Relaxed structures from a DFT study of an N vacancy near the interface of Si3N4 on the polar faces of Al0.25Ga0.75N

They can include metastable forms and reference structures, such as a clean host or a free molecule. Learned potentials proposed many of the starting structures, and made any amorphous part.

A periodic cell (Al20Ga55H21N145Si50, charge -3), relaxed in r2SCAN:
291
Lattice="11.4786 0 0 -0.4415 11.4701 0 -0.3003 -0.2072 23.7841" pbc="T T T"
H 7.279 10.406 0.03
N 10.235 1.239 0.502
N 0.074 6.666 0.504
N 9.189 4.455 0.677
N 7.027 2.01 0.78
N 6.101 5.042 0.752
N 2.162 8.94 0.826
N 10.599 9.718 0.818
N 4.391 11.119 0.823
N 3.869 2.736 0.854
N 0.774 3.554 0.853
N 3.128 5.828 0.928
N 8.325 7.405 0.89
N 5.272 8.063 0.9
N 1.678 0.455 0.981
N 7.524 10.459 1.014
Ga 8.777 2.531 1.253
Ga 1.818 7.083 1.344
Ga 10.17 7.887 1.312
Al 9.292 11.005 1.324
Al 0.438 1.711 1.373
Ga 5.723 3.206 1.411
Ga 10.969 4.915 1.399
Ga 7.85 5.608 1.436
Al 4.786 6.292 1.442
Al 0.873 10.22 1.408
Ga 6.599 0.315 1.463
Ga 3.411 0.906 1.452
Ga 2.603 4.124 1.459
Ga 7.017 8.673 1.526
Ga 3.936 9.364 1.488
N 9.258 10.964 3.237
N 0.381 1.781 3.282
N 8.807 2.545 3.258
N 10.982 4.87 3.312
N 10.12 7.866 3.276
N 0.886 10.093 3.32
N 6.56 0.235 3.4
N 3.521 0.975 3.397
N 5.683 3.345 3.363
N 2.597 4.081 3.404
N 7.834 5.576 3.358
N 4.841 6.35 3.363
N 1.759 7.135 3.351
N 6.964 8.639 3.437
N 3.919 9.34 3.417
Ga 1.707 0.465 3.916
Ga 10.116 1.27 3.946
Al 3.057 5.853 3.92
Ga 10.57 9.669 3.928
Ga 7.024 2.043 3.952
Ga 3.922 2.776 3.993
Ga 0.82 3.544 3.97
Ga 9.218 4.315 3.952
Al 6.104 5.08 3.972
Ga -0.014 6.633 3.978
Ga 8.351 7.369 3.968
Al 5.236 8.1 4.005
Al 2.159 8.874 3.987
Ga 7.488 10.455 3.976
Ga 4.371 11.162 4.038
N 3.009 5.86 5.845
N 1.71 0.474 5.892
N 10.109 1.242 5.898
N 6.996 1.974 5.918
N 3.907 2.767 5.935
N 0.787 3.56 5.926
N 9.263 4.318 5.906
N 6.115 5.06 5.857
N -0.014 6.572 5.934
N 8.344 7.375 5.906
N 5.203 8.145 5.885
N 2.179 8.862 5.891
N 10.552 9.663 5.882
N 7.435 10.469 5.929
N 4.383 11.14 5.991
Al 6.559 0.226 6.534
Ga 8.775 2.513 6.516
Ga 5.679 3.276 6.539
Ga 2.579 4.066 6.525
Al 10.993 4.819 6.518
Ga 7.884 5.574 6.497
Ga 4.783 6.337 6.513
Al 1.73 7.109 6.485
Ga 10.124 7.885 6.526
Ga 6.988 8.657 6.504
Al 3.904 9.377 6.518
Ga 0.844 10.16 6.549
Ga 9.227 10.929 6.545
Ga 3.464 0.978 6.565
Ga 0.397 1.749 6.56
N 6.536 0.223 8.436
N 10.993 4.799 8.415
N 7.821 5.561 8.434
N 1.726 7.102 8.376
N 6.942 8.631 8.449
N 3.924 9.335 8.409
N 3.424 1.013 8.535
N 0.421 1.705 8.537
N 8.757 2.507 8.461
N 5.627 3.295 8.498
N 2.615 4.015 8.49
N 4.826 6.327 8.475
N 10.105 7.916 8.469
N 0.855 10.203 8.528
N 9.215 10.919 8.498
Ga 9.198 4.317 9.018
Al 6.103 5.043 9.047
Ga -0.042 6.611 9.021
Ga 8.315 7.367 9.011
Al 5.221 8.099 9.028
Ga 10.089 1.238 9.112
Ga 6.977 2.003 9.093
Al 3.9 2.766 9.107
Ga 0.841 3.522 9.129
Ga 3.019 5.822 9.087
Ga 2.155 8.862 9.107
Ga 7.43 10.413 9.082
Ga 4.311 11.139 9.06
Al 1.719 0.463 9.174
Ga 10.563 9.696 9.193
N 9.182 4.308 10.941
N 6.117 5.009 10.935
N -0.031 6.639 10.947
N 8.332 7.379 10.923
N 5.198 8.091 10.913
N 3.901 2.771 11.011
N 2.952 5.841 11.036
N 7.426 10.406 11.041
N 4.249 11.047 11.007
N 1.688 0.465 11.115
N 10.058 1.293 11.059
N 7.024 1.974 11.066
N 0.81 3.495 11.13
N 2.177 8.796 11.072
N 10.558 9.752 11.218
Ga 10.953 4.861 11.51
Ga 4.771 6.276 11.547
Ga 6.462 0.152 11.59
Al 8.769 2.574 11.566
Ga 5.672 3.244 11.641
Ga 7.85 5.615 11.564
Ga 10.085 7.905 11.6
Ga 6.971 8.597 11.558
Al 3.915 9.265 11.611
Ga 3.485 0.976 11.694
Al 0.337 1.712 11.652
Al 1.654 7.068 11.666
Ga 2.588 4.059 11.78
Ga 9.123 11.018 11.77
Ga 0.94 10.11 11.861
H 0.199 1.555 13.23
H 3.953 1.217 13.349
N 6.053 -0.079 13.407
N 8.888 2.938 13.369
N 10.758 5.175 13.435
N 4.971 6.109 13.445
N 6.943 8.262 13.441
N 8.035 5.745 13.483
N 1.359 7.135 13.536
N 9.952 7.787 13.498
N 4.032 8.674 13.552
N 5.557 3.181 13.7
N 2.926 4.266 13.655
N 8.956 -0.005 13.814
N 1.599 9.812 13.782
H -0.052 4.511 13.86
Si 9.111 4.546 13.922
H 4.228 9.611 13.941
H 6.524 3.401 13.955
Si 8.345 7.383 13.989
Si 5.451 7.612 14.039
Si -0.247 6.808 14.095
Si 4.534 4.653 14.198
H 0.41 2.663 14.263
Si 2.361 8.313 14.314
H 9.279 10.979 14.342
Si 5.454 1.289 14.355
Si 8.754 1.713 14.545
Si 6.897 11.179 14.499
N 0.523 3.379 14.997
Si 0.894 10.59 15.05
N 7.162 1.381 15.096
Si 2.149 3.882 15.115
N 1.511 0.792 15.318
N 10.657 10.638 15.395
N 9.171 4.303 15.592
N 4.577 0.416 15.745
N 10.049 1.825 15.702
N 3.34 2.719 15.699
N 8.38 7.779 15.701
N -0.423 6.721 15.838
N 5.626 7.644 15.75
N 6.536 10.161 15.803
N 4.678 4.83 15.934
Si -0.142 0.792 16.034
Si 10.577 3.426 16.017
N 2.759 7.99 15.996
Si 2.981 1.156 16.125
H 8.995 5.082 16.21
N 1.938 5.223 16.248
Si 6.973 8.562 16.297
Si 9.748 7.503 16.684
Si 4.308 7.916 16.75
N 1.226 9.963 16.68
Si 4.519 3.333 16.808
Si 5.166 10.842 16.761
H 6.408 2.055 16.928
Si 0.484 5.713 16.991
Si -0.427 10.174 17.023
Si 3.426 5.375 17.068
N 4.159 9.553 17.377
N 11.067 4.155 17.46
Si 2.425 9.139 17.474
N 5.673 2.381 17.56
N 10.176 8.899 17.61
N -0.174 0.291 17.712
H 6.826 5.972 17.735
N 2.549 1.312 17.774
N 9.399 6.395 17.935
N 6.65 0.108 18.021
N 4.047 6.684 17.966
N 6.988 8.746 18.015
N 3.483 3.969 18.051
H 1.958 0.59 18.163
N 0.618 6.744 18.389
Si 7.954 5.938 18.68
Si 7.203 10.38 18.693
Si 2.695 2.675 18.794
Si 10.118 3.806 18.926
Si 5.761 1.309 19.021
N 9.799 2.118 19.05
N 8.405 4.381 19.247
Si 10.603 6.502 19.194
N 2.005 8.876 19.207
Si 9.863 9.284 19.247
N 8.801 10.698 19.181
Si 10.512 0.488 19.282
H 8.839 2.056 19.382
Si 6.483 8.103 19.605
Si 4.27 6.265 19.695
Si 1.601 7.278 19.779
N 4.966 -0.16 19.913
N 3.965 2.166 19.859
N 1.406 3.008 19.897
N 10.988 4.969 19.903
N -0.402 10.309 19.907
N 5.433 4.871 20.016
N 2.567 5.847 20.102
N 7.54 6.866 20.108
N 9.952 7.822 20.092
N 6.438 2.45 20.236
N 4.894 7.885 20.211
N 6.642 9.736 20.209
Si 7.13 4.019 20.314
N 2.124 0.298 20.394
Si 1.174 4.65 20.476
Si 4.922 3.328 20.604
Si 1.299 10.031 20.553
Si 3.748 0.653 20.695
Si 4.889 9.788 20.815
H 10.694 10.413 20.855
Si 1.142 1.569 20.995
N 11.029 0.952 21.145
Si 8.782 7.401 21.285
N 0.72 7.315 21.38
H 0.578 8.338 21.552
Si 7.412 10.135 21.764
N 8.457 0.33 22.002
N 7.359 4.322 22.042
N 8.368 8.797 22.129
N 4.508 3.617 22.246
N 0.804 4.831 22.181
N 9.576 6.044 22.179
H 7.631 0.828 22.351
N 4.079 0.911 22.357
Si 9.877 1.293 22.417
N 10.129 3.084 22.409
H 5.451 6.118 22.367
N 5.759 10.198 22.383
N 1.707 2.309 22.451
Si -0.135 6.251 22.479
Si 8.977 4.432 22.69
Si 5.767 4.74 22.786
Si 4.208 10.811 22.85
Si 3.438 2.394 22.93
Si 0.394 3.371 22.915
H 1.916 8.774 23.585
H 10.26 9.496 23.576
H 7.972 7.34 23.661
H 4.992 7.913 23.663

A periodic cell (Al20Ga55H21N145Si50, charge -2, net moment 1 μB), relaxed in r2SCAN:
291
Lattice="11.4786 0 0 -0.4415 11.4701 0 -0.3003 -0.2072 23.7841" pbc="T T T"
H 7.431 10.484 0.047
N 10.231 1.22 0.488
N 0.073 6.672 0.501
N 9.209 4.456 0.672
N 3.846 2.752 0.83
N 0.766 3.553 0.83
N 6.108 5.08 0.761
N 2.179 8.961 0.814
N 10.617 9.719 0.824
N 7.061 2.097 0.907
N 3.132 5.849 0.929
N 8.336 7.414 0.909
N 5.28 8.106 0.891
N 4.42 11.207 0.936
N 1.68 0.465 0.986
N 7.557 10.474 1.049
Ga 8.823 2.57 1.284
Ga 1.826 7.108 1.331
Ga 10.176 7.893 1.316
Al 0.436 1.716 1.364
Ga 5.699 3.26 1.426
Ga 2.597 4.142 1.439
Ga 10.984 4.927 1.385
Ga 7.863 5.614 1.433
Al 4.792 6.332 1.431
Al 0.892 10.231 1.414
Al 9.325 11.009 1.355
Ga 6.675 0.369 1.547
Ga 3.404 0.94 1.476
Ga 7.027 8.687 1.527
Ga 3.955 9.424 1.46
N 0.389 1.794 3.282
N 8.84 2.561 3.296
N 10.995 4.888 3.303
N 1.768 7.157 3.346
N 10.134 7.879 3.283
N 0.9 10.109 3.327
N 9.281 10.974 3.265
N 3.521 1.003 3.422
N 5.676 3.369 3.383
N 2.599 4.1 3.394
N 7.849 5.586 3.362
N 4.851 6.376 3.359
N 6.979 8.658 3.444
N 3.932 9.366 3.409
N 6.598 0.258 3.463
Ga 1.714 0.481 3.923
Al 3.067 5.872 3.907
Ga 10.591 9.676 3.939
Ga 10.137 1.282 3.969
Ga 7.04 2.081 3.964
Ga 3.92 2.801 4.005
Ga 0.829 3.559 3.964
Ga 9.237 4.337 3.961
Al 6.111 5.105 3.974
Ga 0.002 6.648 3.977
Ga 8.361 7.381 3.966
Al 5.245 8.125 4.001
Al 2.179 8.892 3.984
Ga 7.513 10.462 4.003
Ga 4.383 11.183 4.036
N 3.019 5.874 5.84
N 1.716 0.485 5.901
N 10.123 1.252 5.919
N 7.009 1.997 5.932
N 3.913 2.784 5.947
N 0.796 3.572 5.925
N 9.276 4.335 5.914
N 6.126 5.078 5.861
N -0.004 6.584 5.935
N 8.357 7.388 5.909
N 5.214 8.16 5.886
N 2.191 8.877 5.893
N 10.566 9.672 5.892
N 7.453 10.477 5.95
N 4.393 11.156 5.995
Al 6.571 0.241 6.534
Ga 8.787 2.529 6.523
Ga 5.687 3.294 6.542
Ga 2.586 4.083 6.526
Al 11.005 4.83 6.523
Ga 7.894 5.588 6.499
Ga 4.791 6.352 6.511
Al 1.742 7.123 6.485
Ga 10.136 7.894 6.529
Ga 6.998 8.665 6.509
Al 3.916 9.392 6.52
Ga 3.475 0.99 6.564
Ga 0.411 1.763 6.568
Ga 0.858 10.169 6.553
Ga 9.243 10.937 6.558
N 6.548 0.23 8.441
N 11.004 4.805 8.42
N 7.834 5.568 8.437
N 1.737 7.112 8.378
N 3.934 9.342 8.412
N 3.434 1.018 8.533
N 0.433 1.713 8.543
N 8.77 2.516 8.467
N 5.638 3.302 8.501
N 2.621 4.024 8.49
N 4.835 6.332 8.474
N 10.117 7.923 8.473
N 6.953 8.637 8.453
N 0.863 10.208 8.531
N 9.227 10.925 8.508
Ga 9.209 4.325 9.026
Al 6.114 5.049 9.049
Ga -0.03 6.617 9.024
Ga 8.325 7.373 9.014
Al 5.23 8.104 9.029
Ga 10.1 1.245 9.116
Ga 6.989 2.011 9.092
Al 3.907 2.772 9.104
Ga 0.85 3.53 9.135
Ga 3.028 5.83 9.088
Ga 2.165 8.871 9.114
Ga 7.44 10.419 9.085
Ga 4.321 11.147 9.061
Al 1.733 0.467 9.177
Ga 10.575 9.702 9.197
N 9.192 4.311 10.95
N 6.126 5.007 10.94
N -0.021 6.642 10.947
N 8.342 7.383 10.922
N 5.206 8.089 10.914
N 3.905 2.77 11.005
N 2.959 5.844 11.035
N 7.432 10.409 11.047
N 4.26 11.05 11.004
N 1.699 0.461 11.109
N 10.07 1.293 11.061
N 7.036 1.978 11.066
N 0.815 3.494 11.134
N 2.181 8.806 11.081
N 10.565 9.756 11.217
Ga 10.963 4.866 11.521
Ga 4.778 6.272 11.55
Ga 6.467 0.161 11.588
Al 8.783 2.574 11.572
Ga 5.674 3.235 11.634
Ga 7.859 5.62 11.572
Ga 10.095 7.905 11.601
Ga 6.978 8.595 11.56
Al 3.926 9.268 11.61
Ga 3.49 0.975 11.702
Al 0.351 1.706 11.655
Al 1.662 7.072 11.671
Ga 2.595 4.058 11.776
Ga 9.131 11.019 11.768
Ga 0.945 10.117 11.877
H 0.224 1.5 13.229
H 3.819 1.149 13.303
N 6.065 -0.043 13.41
N 8.916 2.926 13.379
N 10.769 5.182 13.443
N 4.975 6.09 13.446
N 6.95 8.255 13.439
N 8.05 5.75 13.487
N 1.367 7.142 13.537
N 9.965 7.798 13.49
N 4.037 8.676 13.549
N 2.924 4.245 13.65
N 5.551 3.133 13.713
N 8.984 -0.021 13.812
N 1.567 9.824 13.813
H -0.043 4.513 13.867
Si 9.122 4.546 13.924
H 6.518 3.371 13.959
Si 8.365 7.394 13.996
Si 5.459 7.597 14.038
H 4.243 9.606 13.952
Si -0.24 6.82 14.105
Si 4.526 4.633 14.2
H 0.401 2.614 14.27
Si 2.362 8.327 14.31
Si 5.524 1.299 14.409
H 9.288 10.958 14.363
Si 6.918 11.16 14.489
Si 8.788 1.699 14.556
N 0.511 3.354 14.978
N 7.201 1.365 15.121
Si 2.136 3.852 15.105
Si 0.864 10.581 15.105
N 1.485 0.783 15.381
N 10.638 10.617 15.512
N 9.166 4.292 15.589
N 3.333 2.692 15.697
N 5.648 7.62 15.746
N 8.417 7.818 15.698
N 4.612 0.418 15.762
N 10.049 1.804 15.753
N -0.423 6.746 15.846
N 6.545 10.139 15.779
N 4.667 4.796 15.927
Si 10.577 3.418 16.008
N 2.774 8.01 15.984
Si -0.15 0.771 16.13
Si 2.984 1.136 16.154
H 9.014 5.078 16.208
N 1.904 5.203 16.227
Si 6.992 8.549 16.296
Si 9.763 7.54 16.722
Si 4.329 7.883 16.745
N 1.25 9.987 16.732
Si 4.508 3.307 16.821
Si 5.219 10.822 16.773
H 6.402 2.044 16.869
Si 3.395 5.344 17.035
Si 0.451 5.698 16.985
Si -0.399 10.162 17.143
Si 2.457 9.108 17.447
N 4.202 9.533 17.385
N 5.701 2.362 17.547
N 11.033 4.156 17.45
H 6.772 5.997 17.669
N 10.232 8.878 17.735
N -0.198 0.281 17.836
N 2.595 1.306 17.811
N 9.359 6.388 17.912
N 4.005 6.642 17.921
N 6.819 0.086 18.002
N 3.458 3.951 18.036
N 7.02 8.711 18.008
H 2.108 0.542 18.257
N 0.553 6.679 18.409
H 8.72 2.081 18.48
Si 7.89 5.954 18.624
Si 7.296 10.305 18.726
Si 2.632 2.697 18.81
Si 10.023 3.831 18.897
Si 5.942 1.29 18.975
N 9.605 2.152 18.977
N 2.05 8.751 19.12
N 8.319 4.387 19.168
Si 10.525 6.465 19.206
Si 10.326 0.623 19.272
N 8.892 10.631 19.331
Si 10.029 9.254 19.429
Si 4.24 6.196 19.647
Si 6.403 8.049 19.588
Si 1.577 7.206 19.741
N 4.992 0.041 19.79
N 1.22 2.972 19.797
N 10.879 4.93 19.917
N 5.395 4.837 19.994
N 3.702 2.32 20.072
N 2.511 5.776 20.084
N 7.465 6.809 20.082
N 9.848 7.734 20.131
N 4.844 7.754 20.137
N 6.384 2.459 20.218
N 6.534 9.705 20.157
N -0.104 9.899 20.235
Si 7.077 4.038 20.281
N 2.127 0.25 20.386
Si 1.079 4.605 20.441
Si 1.69 9.932 20.5
Si 4.874 3.326 20.623
Si 4.662 9.838 20.606
Si 3.737 0.715 20.663
Si 1.106 1.535 20.904
H -0.45 10.638 20.852
N 10.954 0.9 20.994
N 0.657 7.319 21.338
Si 8.659 7.329 21.291
H 0.143 8.2 21.293
Si 7.205 10.034 21.745
N 8.362 0.22 22.042
N 7.341 4.307 22.025
N 8.146 8.689 22.147
N 0.749 4.808 22.16
N 9.534 6.014 22.199
N 5.464 10.129 22.247
N 4.024 0.892 22.349
N 4.531 3.613 22.289
H 7.57 0.743 22.447
Si 9.803 1.221 22.375
N 1.646 2.276 22.387
N 10.092 3.013 22.379
H 5.454 6.121 22.352
Si -0.175 6.234 22.465
Si 8.955 4.395 22.675
Si 5.767 4.749 22.792
Si 3.395 2.408 22.891
Si 0.353 3.336 22.887
Si 5.189 -0.078 23.128
H 1.926 8.787 23.571
H 10.282 9.514 23.583
H 7.973 7.374 23.681
H 5.013 7.972 23.654

A periodic cell (Al20Ga55H21N145Si50, charge -1), relaxed in r2SCAN:
291
Lattice="11.4786 0 0 -0.4415 11.4701 0 -0.3003 -0.2072 23.7841" pbc="T T T"
H 7.269 10.455 0.162
N 10.259 1.225 0.5
N 0.076 6.638 0.527
N 9.21 4.413 0.682
N 7.051 1.985 0.82
N 3.879 2.692 0.83
N 0.804 3.539 0.839
N 6.119 5.013 0.765
N 2.189 8.91 0.819
N 10.631 9.688 0.835
N 4.403 11.09 0.767
N 3.15 5.808 0.938
N 8.351 7.367 0.919
N 5.314 8.044 0.911
N 1.689 0.429 0.98
Ga 8.804 2.496 1.25
N 7.613 10.419 1.169
Ga 1.838 7.061 1.339
Ga 10.183 7.871 1.328
Ga 6.635 0.261 1.444
Ga 3.437 0.858 1.417
Al 0.46 1.696 1.363
Ga 5.733 3.174 1.405
Ga 2.634 4.095 1.444
Ga 10.991 4.882 1.391
Ga 7.869 5.57 1.44
Al 4.811 6.276 1.443
Al 0.903 10.191 1.405
Al 9.345 10.987 1.369
Ga 3.97 9.352 1.461
Ga 7.059 8.651 1.554
N 0.406 1.772 3.281
N 8.837 2.52 3.269
N 11.002 4.853 3.307
N 10.142 7.85 3.294
N 0.912 10.076 3.323
N 9.316 10.956 3.292
N 6.574 0.217 3.406
N 3.541 0.952 3.379
N 5.698 3.325 3.363
N 2.62 4.061 3.396
N 7.859 5.549 3.366
N 4.862 6.333 3.367
N 1.775 7.117 3.352
N 3.943 9.324 3.403
N 6.991 8.607 3.472
Ga 1.731 0.45 3.9
Ga 7.04 2.02 3.934
Ga 9.239 4.292 3.948
Al 3.079 5.835 3.908
Ga 10.605 9.651 3.943
Ga 10.152 1.26 3.964
Ga 3.94 2.751 3.98
Ga 0.847 3.531 3.96
Al 6.121 5.06 3.97
Ga 0.007 6.617 3.979
Ga 8.371 7.344 3.977
Al 5.256 8.084 4.006
Al 2.186 8.858 3.98
Ga 7.514 10.44 3.953
Ga 4.39 11.143 4.03
N 3.023 5.848 5.84
N 1.721 0.464 5.886
N 10.127 1.238 5.916
N 7.015 1.966 5.91
N 3.919 2.753 5.927
N 0.802 3.552 5.919
N 9.278 4.307 5.903
N 6.13 5.047 5.857
N -0.004 6.562 5.936
N 8.365 7.36 5.917
N 5.215 8.133 5.89
N 2.194 8.853 5.889
N 10.57 9.65 5.895
N 7.455 10.458 5.922
N 4.395 11.13 5.987
Al 6.575 0.214 6.521
Ga 8.786 2.506 6.516
Ga 5.692 3.262 6.529
Ga 2.595 4.056 6.514
Al 11.007 4.807 6.517
Ga 7.896 5.561 6.495
Ga 4.796 6.325 6.509
Al 1.745 7.099 6.483
Ga 10.14 7.874 6.532
Ga 7.003 8.649 6.494
Al 3.918 9.368 6.518
Ga 0.863 10.149 6.545
Ga 9.239 10.918 6.54
Ga 3.478 0.965 6.555
Ga 0.416 1.743 6.557
N 6.548 0.217 8.43
N 11 4.794 8.414
N 7.833 5.556 8.431
N 1.733 7.099 8.375
N 6.953 8.627 8.443
N 3.93 9.331 8.408
N 3.432 1.004 8.521
N 0.43 1.703 8.531
N 8.766 2.505 8.459
N 5.639 3.287 8.489
N 2.621 4.01 8.478
N 4.835 6.318 8.47
N 10.115 7.912 8.475
N 0.858 10.195 8.521
N 9.224 10.915 8.495
Ga 9.206 4.315 9.024
Al 6.112 5.035 9.046
Ga -0.032 6.606 9.025
Ga 8.32 7.363 9.01
Al 5.229 8.093 9.022
Ga 10.096 1.236 9.107
Ga 6.986 1.998 9.088
Al 3.906 2.759 9.096
Ga 0.849 3.521 9.126
Ga 3.028 5.819 9.083
Ga 2.162 8.859 9.108
Ga 7.437 10.409 9.079
Ga 4.319 11.136 9.057
Al 1.729 0.456 9.166
Ga 10.569 9.695 9.189
N 9.184 4.314 10.945
N 6.118 5.004 10.938
N -0.032 6.644 10.946
N 8.332 7.385 10.919
N 5.2 8.09 10.907
N 3.896 2.767 10.995
N 2.955 5.846 11.029
N 7.423 10.41 11.041
N 4.256 11.049 10.998
N 1.684 0.456 11.091
N 10.061 1.295 11.052
N 7.028 1.978 11.06
N 0.808 3.498 11.123
N 2.171 8.806 11.074
N 10.551 9.756 11.21
Ga 10.954 4.867 11.522
Ga 6.458 0.163 11.592
Al 0.345 1.708 11.646
Al 8.774 2.579 11.569
Ga 5.662 3.232 11.629
Ga 7.849 5.624 11.575
Ga 4.773 6.278 11.55
Ga 10.081 7.905 11.606
Ga 6.968 8.598 11.56
Al 3.917 9.268 11.603
Ga 3.473 0.971 11.701
Al 1.654 7.072 11.671
Ga 2.592 4.06 11.769
Ga 9.118 11.026 11.761
Ga 0.935 10.117 11.868
H 0.215 1.511 13.22
H 3.73 1.134 13.282
N 6.065 -0.01 13.419
N 8.9 2.947 13.373
N 10.753 5.201 13.44
N 4.978 6.119 13.447
N 6.939 8.289 13.444
N 8.034 5.772 13.491
N 1.351 7.154 13.535
N 9.945 7.819 13.499
N 4.023 8.696 13.547
N 2.919 4.282 13.64
N 5.544 3.145 13.717
N 8.981 -0.007 13.8
N 1.542 9.833 13.8
H 6.513 3.393 13.947
H -0.06 4.534 13.869
Si 9.107 4.567 13.926
H 4.22 9.63 13.945
Si 8.344 7.418 14.011
Si 5.452 7.629 14.048
Si -0.257 6.838 14.106
Si 4.519 4.664 14.196
H 0.403 2.648 14.274
Si 2.344 8.341 14.307
Si 5.56 1.332 14.434
H 9.29 10.979 14.357
Si 6.92 11.173 14.497
Si 8.792 1.721 14.551
N 0.508 3.391 14.978
N 7.216 1.383 15.136
Si 2.13 3.899 15.098
Si 0.843 10.597 15.091
N 1.475 0.8 15.355
N 10.617 10.646 15.495
N 9.159 4.315 15.592
N 4.605 0.463 15.75
N 10.052 1.836 15.738
N 3.319 2.737 15.686
N 8.387 7.841 15.721
N -0.439 6.769 15.85
N 5.638 7.667 15.761
N 6.545 10.181 15.814
N 4.663 4.842 15.923
Si 10.574 3.449 16.011
N 2.754 8.029 15.983
Si -0.157 0.798 16.116
Si 2.969 1.175 16.12
H 8.993 5.098 16.211
N 1.908 5.247 16.224
Si 6.977 8.592 16.344
Si 9.742 7.554 16.727
Si 4.306 7.934 16.741
N 1.212 9.998 16.717
Si 4.492 3.351 16.806
Si 5.193 10.862 16.777
H 6.395 2.082 16.922
Si 3.398 5.397 17.037
Si 0.457 5.737 16.984
Si -0.435 10.187 17.128
N 4.167 9.576 17.366
N 11.038 4.19 17.452
Si 2.425 9.148 17.456
N 5.653 2.393 17.554
H 6.752 6.052 17.734
N 10.187 8.908 17.723
N -0.221 0.306 17.822
N 2.549 1.344 17.767
N 9.343 6.403 17.923
N 4.017 6.694 17.94
N 3.456 4.002 18.034
N 6.718 0.126 18.053
N 6.98 8.782 18.075
H 2.05 0.589 18.217
N 0.563 6.726 18.408
H 8.672 2.13 18.581
Si 7.881 5.995 18.676
Si 2.654 2.72 18.773
Si 7.22 10.386 18.8
Si 10.028 3.867 18.896
Si 5.773 1.313 18.996
N 9.609 2.193 18.97
N 8.324 4.425 19.205
Si 10.537 6.481 19.197
N 2.045 8.83 19.153
Si 10.319 0.655 19.266
N 8.84 10.682 19.32
Si 9.952 9.279 19.407
Si 4.221 6.259 19.662
Si 6.434 8.125 19.655
N 4.864 -0.121 19.779
N 1.328 3.041 19.834
Si 1.565 7.278 19.758
N 3.858 2.24 19.901
N 10.906 4.952 19.919
N 5.387 4.888 20.019
N 2.519 5.859 20.104
N 7.457 6.868 20.143
N 9.86 7.743 20.107
N 6.377 2.456 20.221
N 4.813 7.901 20.155
N -0.225 9.98 20.212
N 2.079 0.308 20.331
Si 7.098 4.011 20.303
N 6.517 9.768 20.308
Si 1.115 4.664 20.451
Si 3.69 0.697 20.639
Si 4.877 3.349 20.604
Si 4.66 9.765 20.616
Si 1.504 9.985 20.583
H -0.583 10.699 20.846
Si 1.123 1.594 20.893
N 10.988 0.981 20.973
Si 8.718 7.375 21.315
H 0.088 8.204 21.324
N 0.634 7.345 21.356
Si 7.408 10.158 21.831
N 8.511 0.368 21.938
N 7.357 4.289 22.038
N 8.337 8.78 22.147
N 0.797 4.842 22.171
N 9.549 6.025 22.215
N 4.073 0.851 22.301
N 4.512 3.591 22.265
H 7.709 0.803 22.405
Si 9.885 1.304 22.355
N 1.69 2.283 22.391
N 10.16 3.069 22.397
H 5.456 6.093 22.386
Si -0.163 6.239 22.485
Si 8.977 4.404 22.689
Si 5.771 4.711 22.797
N 6.067 10.47 22.785
Si 4.481 10.878 22.794
Si 3.44 2.345 22.899
Si 0.418 3.367 22.899
H 1.923 8.742 23.575
H 10.256 9.473 23.595
H 7.995 7.316 23.692
H 5.061 7.888 23.675
